Relaxed structures from a DFT study of H2 adsorbed on Ir(111) precovered with 15.5 Zn per nm²

They can include metastable forms and reference structures, such as a clean host or a free molecule. Learned potentials proposed many of the starting structures, and made any amorphous part.

A slab (H2Ir96Zn16), relaxed in rev-vdW-DF2 with the first 64 atoms held:
114
Lattice="10.9144 0 0 -5.4572 9.4522 0 0 0 30" pbc="T T F"
Ir 1.364 0.788 6
Ir 4.093 0.788 6
Ir 6.822 0.788 6
Ir 9.55 0.788 6
Ir 0 3.151 6
Ir 2.729 3.151 6
Ir 5.457 3.151 6
Ir 8.186 3.151 6
Ir -1.364 5.514 6
Ir 1.364 5.514 6
Ir 4.093 5.514 6
Ir 6.822 5.514 6
Ir -2.729 7.877 6
Ir 0 7.877 6
Ir 2.729 7.877 6
Ir 5.457 7.877 6
Ir 0 0 8.228
Ir 2.729 0 8.228
Ir 5.457 0 8.228
Ir 8.186 0 8.228
Ir -1.364 2.363 8.228
Ir 1.364 2.363 8.228
Ir 4.093 2.363 8.228
Ir 6.822 2.363 8.228
Ir -2.729 4.726 8.228
Ir 0 4.726 8.228
Ir 2.729 4.726 8.228
Ir 5.457 4.726 8.228
Ir -4.093 7.089 8.228
Ir -1.364 7.089 8.228
Ir 1.364 7.089 8.228
Ir 4.093 7.089 8.228
Ir 0 1.575 10.456
Ir 2.729 1.575 10.456
Ir 5.457 1.575 10.456
Ir 8.186 1.575 10.456
Ir -1.364 3.938 10.456
Ir 1.364 3.938 10.456
Ir 4.093 3.938 10.456
Ir 6.822 3.938 10.456
Ir -2.729 6.301 10.456
Ir 0 6.301 10.456
Ir 2.729 6.301 10.456
Ir 5.457 6.301 10.456
Ir -4.093 8.665 10.456
Ir -1.364 8.665 10.456
Ir 1.364 8.665 10.456
Ir 4.093 8.665 10.456
Ir 1.364 0.788 12.684
Ir 4.093 0.788 12.684
Ir 6.822 0.788 12.684
Ir 9.55 0.788 12.684
Ir 0 3.151 12.684
Ir 2.729 3.151 12.684
Ir 5.457 3.151 12.684
Ir 8.186 3.151 12.684
Ir -1.364 5.514 12.684
Ir 1.364 5.514 12.684
Ir 4.093 5.514 12.684
Ir 6.822 5.514 12.684
Ir -2.729 7.877 12.684
Ir 0 7.877 12.684
Ir 2.729 7.877 12.684
Ir 5.457 7.877 12.684
Ir -1.361 2.361 14.898
Ir 1.368 2.361 14.898
Ir 4.096 2.361 14.898
Ir 6.825 2.361 14.898
Ir -2.725 4.724 14.898
Ir 0.003 4.724 14.898
Ir 2.732 4.724 14.898
Ir 5.461 4.724 14.898
Ir -4.09 7.087 14.898
Ir -1.361 7.087 14.898
Ir 1.368 7.087 14.898
Ir 4.096 7.087 14.898
Ir -5.454 9.45 14.898
Ir -2.725 9.45 14.898
Ir 0.004 9.45 14.898
Ir 2.732 9.45 14.898
Ir 0.01 1.569 17.123
Ir 2.739 1.569 17.123
Ir 5.468 1.569 17.123
Ir 8.196 1.569 17.123
Ir -1.354 3.932 17.123
Ir 1.375 3.932 17.123
Ir 4.103 3.932 17.123
Ir 6.832 3.932 17.123
Ir -2.718 6.295 17.123
Ir 0.01 6.295 17.123
Ir 2.739 6.295 17.123
Ir 5.468 6.295 17.123
Ir -4.083 8.659 17.122
Ir -1.354 8.659 17.122
Ir 1.375 8.659 17.123
Ir 4.103 8.659 17.123
Zn 1.376 0.781 19.311
Zn 4.104 0.781 19.311
Zn 6.833 0.781 19.312
Zn 9.562 0.781 19.312
Zn 0.011 3.144 19.312
Zn 2.74 3.144 19.312
Zn 5.468 3.144 19.312
Zn 8.197 3.144 19.312
Zn -1.353 5.507 19.312
Zn 1.376 5.507 19.312
Zn 4.104 5.507 19.312
Zn 6.833 5.507 19.312
Zn -2.717 7.87 19.31
Zn 0.011 7.87 19.312
Zn 2.74 7.87 19.312
Zn 5.469 7.87 19.312
H -2.606 9.165 22.734
H -2.62 9.144 23.485

A slab (H2Ir96Zn16), relaxed in rev-vdW-DF2 with the first 64 atoms held:
114
Lattice="10.9144 0 0 -5.4572 9.4522 0 0 0 30" pbc="T T F"
Ir 1.364 0.788 6
Ir 4.093 0.788 6
Ir 6.822 0.788 6
Ir 9.55 0.788 6
Ir 0 3.151 6
Ir 2.729 3.151 6
Ir 5.457 3.151 6
Ir 8.186 3.151 6
Ir -1.364 5.514 6
Ir 1.364 5.514 6
Ir 4.093 5.514 6
Ir 6.822 5.514 6
Ir -2.729 7.877 6
Ir 0 7.877 6
Ir 2.729 7.877 6
Ir 5.457 7.877 6
Ir 0 0 8.228
Ir 2.729 0 8.228
Ir 5.457 0 8.228
Ir 8.186 0 8.228
Ir -1.364 2.363 8.228
Ir 1.364 2.363 8.228
Ir 4.093 2.363 8.228
Ir 6.822 2.363 8.228
Ir -2.729 4.726 8.228
Ir 0 4.726 8.228
Ir 2.729 4.726 8.228
Ir 5.457 4.726 8.228
Ir -4.093 7.089 8.228
Ir -1.364 7.089 8.228
Ir 1.364 7.089 8.228
Ir 4.093 7.089 8.228
Ir 0 1.575 10.456
Ir 2.729 1.575 10.456
Ir 5.457 1.575 10.456
Ir 8.186 1.575 10.456
Ir -1.364 3.938 10.456
Ir 1.364 3.938 10.456
Ir 4.093 3.938 10.456
Ir 6.822 3.938 10.456
Ir -2.729 6.301 10.456
Ir 0 6.301 10.456
Ir 2.729 6.301 10.456
Ir 5.457 6.301 10.456
Ir -4.093 8.665 10.456
Ir -1.364 8.665 10.456
Ir 1.364 8.665 10.456
Ir 4.093 8.665 10.456
Ir 1.364 0.788 12.684
Ir 4.093 0.788 12.684
Ir 6.822 0.788 12.684
Ir 9.55 0.788 12.684
Ir 0 3.151 12.684
Ir 2.729 3.151 12.684
Ir 5.457 3.151 12.684
Ir 8.186 3.151 12.684
Ir -1.364 5.514 12.684
Ir 1.364 5.514 12.684
Ir 4.093 5.514 12.684
Ir 6.822 5.514 12.684
Ir -2.729 7.877 12.684
Ir 0 7.877 12.684
Ir 2.729 7.877 12.684
Ir 5.457 7.877 12.684
Ir -1.361 2.361 14.898
Ir 1.368 2.361 14.898
Ir 4.096 2.361 14.898
Ir 6.825 2.361 14.898
Ir -2.725 4.724 14.898
Ir 0.003 4.724 14.898
Ir 2.732 4.724 14.898
Ir 5.46 4.724 14.898
Ir -4.09 7.087 14.898
Ir -1.361 7.087 14.898
Ir 1.367 7.087 14.898
Ir 4.096 7.087 14.898
Ir -5.454 9.45 14.898
Ir -2.725 9.45 14.898
Ir 0.003 9.45 14.898
Ir 2.732 9.45 14.898
Ir 0.01 1.569 17.123
Ir 2.739 1.569 17.123
Ir 5.467 1.57 17.123
Ir 8.196 1.569 17.123
Ir -1.354 3.933 17.123
Ir 1.375 3.933 17.123
Ir 4.103 3.933 17.123
Ir 6.832 3.933 17.123
Ir -2.718 6.296 17.123
Ir 0.01 6.296 17.123
Ir 2.739 6.296 17.123
Ir 5.467 6.295 17.122
Ir -4.083 8.659 17.123
Ir -1.354 8.659 17.123
Ir 1.375 8.659 17.123
Ir 4.103 8.659 17.123
Zn 1.376 0.781 19.312
Zn 4.104 0.781 19.312
Zn 6.833 0.781 19.312
Zn 9.562 0.781 19.312
Zn 0.011 3.144 19.312
Zn 2.74 3.144 19.312
Zn 5.469 3.144 19.312
Zn 8.197 3.144 19.312
Zn -1.353 5.507 19.312
Zn 1.376 5.507 19.312
Zn 4.104 5.507 19.311
Zn 6.833 5.507 19.312
Zn -2.717 7.87 19.312
Zn 0.011 7.87 19.312
Zn 2.74 7.87 19.312
Zn 5.468 7.87 19.31
H 4.776 7.031 22.747
H 4.823 7.019 23.497

A slab (H2Ir96Zn16), relaxed in rev-vdW-DF2 with the first 64 atoms held:
114
Lattice="10.9144 0 0 -5.4572 9.4522 0 0 0 30" pbc="T T F"
Ir 1.364 0.788 6
Ir 4.093 0.788 6
Ir 6.822 0.788 6
Ir 9.55 0.788 6
Ir 0 3.151 6
Ir 2.729 3.151 6
Ir 5.457 3.151 6
Ir 8.186 3.151 6
Ir -1.364 5.514 6
Ir 1.364 5.514 6
Ir 4.093 5.514 6
Ir 6.822 5.514 6
Ir -2.729 7.877 6
Ir 0 7.877 6
Ir 2.729 7.877 6
Ir 5.457 7.877 6
Ir 0 0 8.228
Ir 2.729 0 8.228
Ir 5.457 0 8.228
Ir 8.186 0 8.228
Ir -1.364 2.363 8.228
Ir 1.364 2.363 8.228
Ir 4.093 2.363 8.228
Ir 6.822 2.363 8.228
Ir -2.729 4.726 8.228
Ir 0 4.726 8.228
Ir 2.729 4.726 8.228
Ir 5.457 4.726 8.228
Ir -4.093 7.089 8.228
Ir -1.364 7.089 8.228
Ir 1.364 7.089 8.228
Ir 4.093 7.089 8.228
Ir 0 1.575 10.456
Ir 2.729 1.575 10.456
Ir 5.457 1.575 10.456
Ir 8.186 1.575 10.456
Ir -1.364 3.938 10.456
Ir 1.364 3.938 10.456
Ir 4.093 3.938 10.456
Ir 6.822 3.938 10.456
Ir -2.729 6.301 10.456
Ir 0 6.301 10.456
Ir 2.729 6.301 10.456
Ir 5.457 6.301 10.456
Ir -4.093 8.665 10.456
Ir -1.364 8.665 10.456
Ir 1.364 8.665 10.456
Ir 4.093 8.665 10.456
Ir 1.364 0.788 12.684
Ir 4.093 0.788 12.684
Ir 6.822 0.788 12.684
Ir 9.55 0.788 12.684
Ir 0 3.151 12.684
Ir 2.729 3.151 12.684
Ir 5.457 3.151 12.684
Ir 8.186 3.151 12.684
Ir -1.364 5.514 12.684
Ir 1.364 5.514 12.684
Ir 4.093 5.514 12.684
Ir 6.822 5.514 12.684
Ir -2.729 7.877 12.684
Ir 0 7.877 12.684
Ir 2.729 7.877 12.684
Ir 5.457 7.877 12.684
Ir -1.361 2.361 14.898
Ir 1.368 2.361 14.898
Ir 4.097 2.361 14.898
Ir 6.825 2.361 14.898
Ir -2.725 4.724 14.898
Ir 0.003 4.724 14.898
Ir 2.732 4.724 14.898
Ir 5.461 4.724 14.898
Ir -4.089 7.087 14.898
Ir -1.361 7.087 14.898
Ir 1.368 7.087 14.898
Ir 4.097 7.087 14.898
Ir 0.004 9.45 14.898
Ir -5.454 9.45 14.898
Ir -2.725 9.45 14.898
Ir 2.732 9.45 14.898
Ir 0.011 1.569 17.123
Ir 2.739 1.569 17.123
Ir 5.468 1.569 17.123
Ir 8.196 1.569 17.123
Ir -1.354 3.932 17.123
Ir 1.375 3.932 17.123
Ir 4.103 3.932 17.123
Ir 6.832 3.932 17.123
Ir -2.718 6.295 17.123
Ir 0.011 6.295 17.123
Ir 2.739 6.295 17.123
Ir 5.468 6.295 17.123
Ir -4.082 8.658 17.123
Ir -1.354 8.658 17.123
Ir 1.375 8.658 17.123
Ir 4.103 8.658 17.123
Zn 1.376 0.781 19.312
Zn 4.104 0.781 19.31
Zn 6.833 0.781 19.312
Zn 9.562 0.781 19.312
Zn 0.012 3.144 19.312
Zn 2.74 3.144 19.311
Zn 5.469 3.144 19.311
Zn 8.197 3.144 19.312
Zn -1.353 5.507 19.312
Zn 1.376 5.507 19.312
Zn 4.104 5.507 19.312
Zn 6.833 5.507 19.312
Zn -2.717 7.87 19.312
Zn 0.012 7.87 19.312
Zn 2.74 7.87 19.312
Zn 5.469 7.87 19.312
H 4.753 1.769 22.728
H 4.681 1.776 23.476

A slab (H2Ir96Zn16), relaxed in rev-vdW-DF2 with the first 64 atoms held:
114
Lattice="10.9144 0 0 -5.4572 9.4522 0 0 0 30" pbc="T T F"
Ir 1.364 0.788 6
Ir 4.093 0.788 6
Ir 6.822 0.788 6
Ir 9.55 0.788 6
Ir 0 3.151 6
Ir 2.729 3.151 6
Ir 5.457 3.151 6
Ir 8.186 3.151 6
Ir -1.364 5.514 6
Ir 1.364 5.514 6
Ir 4.093 5.514 6
Ir 6.822 5.514 6
Ir -2.729 7.877 6
Ir 0 7.877 6
Ir 2.729 7.877 6
Ir 5.457 7.877 6
Ir 0 0 8.228
Ir 2.729 0 8.228
Ir 5.457 0 8.228
Ir 8.186 0 8.228
Ir -1.364 2.363 8.228
Ir 1.364 2.363 8.228
Ir 4.093 2.363 8.228
Ir 6.822 2.363 8.228
Ir -2.729 4.726 8.228
Ir 0 4.726 8.228
Ir 2.729 4.726 8.228
Ir 5.457 4.726 8.228
Ir -4.093 7.089 8.228
Ir -1.364 7.089 8.228
Ir 1.364 7.089 8.228
Ir 4.093 7.089 8.228
Ir 0 1.575 10.456
Ir 2.729 1.575 10.456
Ir 5.457 1.575 10.456
Ir 8.186 1.575 10.456
Ir -1.364 3.938 10.456
Ir 1.364 3.938 10.456
Ir 4.093 3.938 10.456
Ir 6.822 3.938 10.456
Ir -2.729 6.301 10.456
Ir 0 6.301 10.456
Ir 2.729 6.301 10.456
Ir 5.457 6.301 10.456
Ir -4.093 8.665 10.456
Ir -1.364 8.665 10.456
Ir 1.364 8.665 10.456
Ir 4.093 8.665 10.456
Ir 1.364 0.788 12.684
Ir 4.093 0.788 12.684
Ir 6.822 0.788 12.684
Ir 9.55 0.788 12.684
Ir 0 3.151 12.684
Ir 2.729 3.151 12.684
Ir 5.457 3.151 12.684
Ir 8.186 3.151 12.684
Ir -1.364 5.514 12.684
Ir 1.364 5.514 12.684
Ir 4.093 5.514 12.684
Ir 6.822 5.514 12.684
Ir -2.729 7.877 12.684
Ir 0 7.877 12.684
Ir 2.729 7.877 12.684
Ir 5.457 7.877 12.684
Ir -1.361 2.361 14.898
Ir 1.368 2.361 14.898
Ir 4.096 2.361 14.898
Ir 6.825 2.361 14.898
Ir -2.725 4.724 14.898
Ir 0.003 4.724 14.898
Ir 2.732 4.724 14.898
Ir 5.461 4.724 14.898
Ir -4.089 7.087 14.898
Ir -1.361 7.087 14.898
Ir 1.368 7.087 14.898
Ir 4.096 7.087 14.898
Ir -5.454 9.45 14.898
Ir -2.725 9.45 14.898
Ir 0.003 9.45 14.898
Ir 2.732 9.45 14.898
Ir 0.01 1.569 17.123
Ir 2.739 1.569 17.123
Ir 5.468 1.569 17.122
Ir 8.196 1.569 17.122
Ir -1.354 3.932 17.123
Ir 1.375 3.932 17.123
Ir 4.103 3.932 17.123
Ir 6.832 3.932 17.122
Ir -2.718 6.295 17.123
Ir 0.01 6.295 17.123
Ir 2.739 6.295 17.123
Ir 5.468 6.295 17.123
Ir -4.082 8.659 17.123
Ir -1.354 8.659 17.123
Ir 1.375 8.659 17.123
Ir 4.103 8.659 17.123
Zn 1.376 0.781 19.312
Zn 4.105 0.781 19.312
Zn 6.833 0.781 19.311
Zn 9.561 0.781 19.312
Zn 0.011 3.144 19.312
Zn 2.74 3.144 19.312
Zn 5.469 3.144 19.311
Zn 8.197 3.144 19.311
Zn -1.353 5.507 19.312
Zn 1.376 5.507 19.312
Zn 4.104 5.507 19.312
Zn 6.833 5.507 19.312
Zn -2.717 7.87 19.312
Zn 0.011 7.87 19.312
Zn 2.74 7.87 19.312
Zn 5.469 7.87 19.312
H 6.925 2.414 22.749
H 6.975 2.439 23.498

A slab (H2Ir96Zn16), relaxed in rev-vdW-DF2 with the first 64 atoms held:
114
Lattice="10.9144 0 0 -5.4572 9.4522 0 0 0 30" pbc="T T F"
Ir 1.364 0.788 6
Ir 4.093 0.788 6
Ir 6.822 0.788 6
Ir 9.55 0.788 6
Ir 0 3.151 6
Ir 2.729 3.151 6
Ir 5.457 3.151 6
Ir 8.186 3.151 6
Ir -1.364 5.514 6
Ir 1.364 5.514 6
Ir 4.093 5.514 6
Ir 6.822 5.514 6
Ir -2.729 7.877 6
Ir 0 7.877 6
Ir 2.729 7.877 6
Ir 5.457 7.877 6
Ir 0 0 8.228
Ir 2.729 0 8.228
Ir 5.457 0 8.228
Ir 8.186 0 8.228
Ir -1.364 2.363 8.228
Ir 1.364 2.363 8.228
Ir 4.093 2.363 8.228
Ir 6.822 2.363 8.228
Ir -2.729 4.726 8.228
Ir 0 4.726 8.228
Ir 2.729 4.726 8.228
Ir 5.457 4.726 8.228
Ir -4.093 7.089 8.228
Ir -1.364 7.089 8.228
Ir 1.364 7.089 8.228
Ir 4.093 7.089 8.228
Ir 0 1.575 10.456
Ir 2.729 1.575 10.456
Ir 5.457 1.575 10.456
Ir 8.186 1.575 10.456
Ir -1.364 3.938 10.456
Ir 1.364 3.938 10.456
Ir 4.093 3.938 10.456
Ir 6.822 3.938 10.456
Ir -2.729 6.301 10.456
Ir 0 6.301 10.456
Ir 2.729 6.301 10.456
Ir 5.457 6.301 10.456
Ir -4.093 8.665 10.456
Ir -1.364 8.665 10.456
Ir 1.364 8.665 10.456
Ir 4.093 8.665 10.456
Ir 1.364 0.788 12.684
Ir 4.093 0.788 12.684
Ir 6.822 0.788 12.684
Ir 9.55 0.788 12.684
Ir 0 3.151 12.684
Ir 2.729 3.151 12.684
Ir 5.457 3.151 12.684
Ir 8.186 3.151 12.684
Ir -1.364 5.514 12.684
Ir 1.364 5.514 12.684
Ir 4.093 5.514 12.684
Ir 6.822 5.514 12.684
Ir -2.729 7.877 12.684
Ir 0 7.877 12.684
Ir 2.729 7.877 12.684
Ir 5.457 7.877 12.684
Ir -1.361 2.361 14.898
Ir 1.368 2.361 14.898
Ir 4.096 2.361 14.898
Ir 6.825 2.361 14.898
Ir -2.725 4.724 14.898
Ir 0.003 4.724 14.898
Ir 2.732 4.724 14.898
Ir 5.461 4.724 14.898
Ir -4.09 7.087 14.898
Ir -1.361 7.087 14.898
Ir 1.368 7.087 14.898
Ir 4.096 7.087 14.898
Ir -5.454 9.45 14.898
Ir -2.725 9.45 14.898
Ir 0.003 9.45 14.898
Ir 2.732 9.45 14.898
Ir 0.01 1.569 17.123
Ir 2.739 1.569 17.123
Ir 5.468 1.569 17.123
Ir 8.196 1.569 17.123
Ir -1.354 3.932 17.122
Ir 1.375 3.932 17.122
Ir 4.103 3.932 17.123
Ir 6.832 3.932 17.123
Ir -2.718 6.295 17.123
Ir 0.01 6.295 17.122
Ir 2.739 6.295 17.123
Ir 5.468 6.295 17.123
Ir -4.083 8.659 17.123
Ir -1.354 8.659 17.123
Ir 1.375 8.659 17.123
Ir 4.103 8.659 17.123
Zn 1.376 0.781 19.312
Zn 4.104 0.781 19.312
Zn 6.833 0.781 19.312
Zn 9.562 0.781 19.312
Zn 0.011 3.144 19.31
Zn 2.74 3.144 19.312
Zn 5.469 3.144 19.312
Zn 8.197 3.144 19.312
Zn -1.353 5.507 19.311
Zn 1.376 5.507 19.311
Zn 4.104 5.507 19.312
Zn 6.833 5.507 19.312
Zn -2.717 7.87 19.312
Zn 0.011 7.87 19.312
Zn 2.74 7.87 19.312
Zn 5.469 7.87 19.312
H -0.227 4.558 22.743
H -0.225 4.549 23.494
